Relaxed crystal structures

CaFeSiN3 (Cc), relaxed in r2SCAN:
{"group": "Cc", "cell": {"a": 10.062, "b": 5.702, "c": 5.073, "beta": 90.74}, "sites": [["Ca", "4a", 0, 0.311, 0.505], ["Fe", "4a", 0.1745, 0.1585, 0.0365], ["Si", "4a", 0.8288, 0.1547, 0.0311], ["N", "4a", 0.2143, 0.1458, 0.4038], ["N", "4a", 0.7976, 0.1125, 0.3685], ["N", "4a", 0.9893, 0.257, 0.9956]]}

MnFeSiN3 (P21), relaxed in r2SCAN:
{"group": "P2_1", "cell": {"a": 5.472, "b": 5.012, "c": 5.467, "beta": 119.84}, "sites": [["Fe", "2a", 0.3206, 0.003, 0.331], ["Si", "2a", 0.6553, 0.0031, -0.0002], ["Mn", "2a", -0.0097, 1.0012, 0.6731], ["N", "2a", 0.3492, 0.3963, 0.3033], ["N", "2a", 0.63, 0.3547, 0.9894], ["N", "2a", 0.0355, 0.407, 0.7034]]}

CaFe2SiN4 (Pmn21), relaxed in r2SCAN:
{"group": "Pmn2_1", "cell": {"a": 6.879, "b": 5.352, "c": 5.142}, "sites": [["Fe", "4b", 0.2508, 0.3276, 0], ["Ca", "2a", 0, 0.8176, 0.9838], ["Si", "2a", 0, 0.1936, 0.5065], ["N", "4b", 0.1998, 0.341, 0.3667], ["N", "2a", 0, 0.868, 0.4574], ["N", "2a", 0, 0.2431, 0.8446]]}

CdFe2SiN4 (Pmn21), relaxed in r2SCAN:
{"group": "Pmn2_1", "cell": {"a": 6.544, "b": 5.446, "c": 5.228}, "sites": [["Fe", "4b", 0.2505, 0.3295, 0], ["Cd", "2a", 0, 0.8341, 1.0011], ["Si", "2a", 0, 0.1856, 0.5011], ["N", "4b", 0.2093, 0.3379, 0.3687], ["N", "2a", 0, 0.87, 0.4325], ["N", "2a", 0, 0.2197, 0.8353]]}

MnFeSiN3 (Cc), relaxed in r2SCAN:
{"group": "Cc", "cell": {"a": 5.413, "b": 9.443, "c": 5.238, "beta": 106.71}, "sites": [["Si", "4a", 0, 0.0786, 0], ["Mn", "4a", -0.0046, 0.4082, -0.0062], ["Fe", "4a", -0.0064, 0.7463, -0.0014], ["N", "4a", 0.8953, 0.9314, 0.1487], ["N", "4a", 0.8351, 0.5836, 0.1], ["N", "4a", 0.8744, 0.2282, 0.107]]}

MnFeSiN3 (C2), relaxed in r2SCAN:
{"group": "C2", "cell": {"a": 9.559, "b": 4.456, "c": 6.264, "beta": 105.86}, "sites": [["Fe", "4c", 0.8306, 0, 0.4146], ["Mn", "4c", 0, 0.5016, 0.7497], ["Si", "4c", 0.1667, 0.0058, 0.0786], ["N", "2a", 0, 0.8181, 0], ["N", "2b", 0, 0.7733, 0.5], ["N", "4c", 0.8248, 0.2163, 0.6851], ["N", "4c", 0.8113, 0.2461, 0.1333]]}

MnFe2SiN4 (C2), relaxed in r2SCAN:
{"group": "C2", "cell": {"a": 9.624, "b": 4.466, "c": 8.973, "beta": 116.72}, "sites": [["Si", "4c", 0.8722, 0.006, 0.0591], ["Mn", "4c", 0.8764, 0.5015, 0.8127], ["Fe", "4c", 0.1258, 0.4947, 0.6902], ["Fe", "4c", 0.8765, -0.0071, 0.5619], ["N", "2a", 0, 0.8191, 0], ["N", "2b", 0, 0.7348, 0.5], ["N", "4c", 0.2549, 0.2461, 0.1], ["N", "4c", 0.0175, 0.2168, 0.7645], ["N", "4c", 0.7475, 0.7557, 0.6182]]}
